Relaxed point defects in Mn3Nb8O16 (Pmna)

Each is one defect in a periodic cell, named by the atoms that it adds and removes. Nearby atoms may have rearranged, and its site needn't be the most stable one. Unless it was free, the lattice is the bulk crystal's, which may come from another functional.

One O vacancy (Mn12Nb32O63, net moment 54.3 μB), relaxed in r2SCAN:
107
Lattice="0 10.1376 0 0 0 10.9873 11.7193 0 0" pbc="T T T"
O 5.876 3.359 1.445
O 0.03 3.522 1.449
O 10.338 0.84 1.475
O 4.359 0.973 1.47
O 7.373 0.978 1.467
O 2.996 3.414 1.467
O 8.747 3.422 1.468
O 1.425 5.922 1.477
O 10.331 5.922 1.479
O 4.375 6.056 1.461
O 7.373 6.054 1.46
O 5.876 8.434 1.457
O 3.007 8.524 1.472
O 8.748 8.496 1.476
O 0.02 8.63 1.452
Nb 5.881 0.073 2.624
Nb 1.48 2.618 2.619
Nb 10.282 2.594 2.627
Nb 5.877 5.145 2.611
Nb 1.479 7.671 2.629
Nb 10.279 7.664 2.641
Nb 2.97 0.061 2.74
Nb 8.802 0.062 2.739
Nb 2.952 5.144 2.731
Nb 8.806 5.135 2.728
Nb 0.017 0.079 2.846
Nb 4.42 2.601 2.825
Nb 7.339 2.594 2.825
Nb 0.016 5.148 2.847
Nb 4.415 7.667 2.829
Nb 7.338 7.665 2.83
O 4.462 0.864 3.998
O 7.287 0.854 3.99
O 1.516 0.992 3.995
O 10.251 0.994 4.003
O 0.018 3.352 4.006
O 2.884 3.412 3.99
O 8.871 3.424 3.983
O 5.876 3.527 3.997
O 4.465 5.921 3.983
O 7.286 5.918 3.983
O 10.244 6.049 4.001
O 1.514 6.051 3.997
O 0.035 8.438 4.012
O 2.871 8.499 3.996
O 8.871 8.493 3.996
O 5.873 8.595 4.011
Mn 5.861 0 5.487
Mn 1.701 2.512 5.478
Mn 10.027 2.524 5.48
Mn 5.867 5.065 5.481
Mn 1.69 7.61 5.477
Mn 10.023 7.587 5.484
O 11.709 6.768 6.94
O 5.847 1.538 6.962
O 2.857 1.634 6.98
O 8.843 1.64 6.968
O 11.71 1.696 6.953
O 1.488 4.073 6.959
O 10.213 4.076 6.956
O 4.441 4.212 6.979
O 7.257 4.211 6.976
O 5.848 6.606 6.957
O 2.857 6.709 6.969
O 8.836 6.703 6.965
O 10.21 9.147 6.953
O 1.488 9.152 6.961
O 4.437 9.285 6.982
O 7.253 9.281 6.974
Nb 4.387 2.47 8.137
Nb 7.309 2.467 8.135
Nb 11.708 4.985 8.105
Nb 4.388 7.539 8.133
Nb 7.306 7.536 8.131
Nb 11.708 10.055 8.106
Nb 2.918 4.997 8.226
Nb 8.78 4.995 8.225
Nb 2.916 10.066 8.238
Nb 8.773 10.067 8.22
Nb 1.447 2.466 8.33
Nb 10.25 2.466 8.325
Nb 5.85 4.988 8.346
Nb 1.447 7.537 8.321
Nb 10.246 7.53 8.313
Nb 5.848 10.058 8.35
O 11.702 1.52 9.515
O 2.981 1.639 9.496
O 8.72 1.634 9.486
O 5.847 1.702 9.514
O 4.353 4.086 9.498
O 7.348 4.082 9.498
O 1.397 4.215 9.48
O 10.301 4.212 9.477
O 11.707 6.608 9.493
O 2.98 6.707 9.484
O 8.718 6.706 9.481
O 5.847 6.769 9.508
O 4.352 9.148 9.503
O 7.348 9.149 9.496
O 1.382 9.278 9.485
O 10.287 9.273 9.479
Mn 11.571 10.077 10.944
Mn 4.192 2.53 10.968
Mn 7.562 2.539 10.974
Mn 0.004 5.077 10.966
Mn 4.168 7.595 10.969
Mn 7.559 7.607 10.975
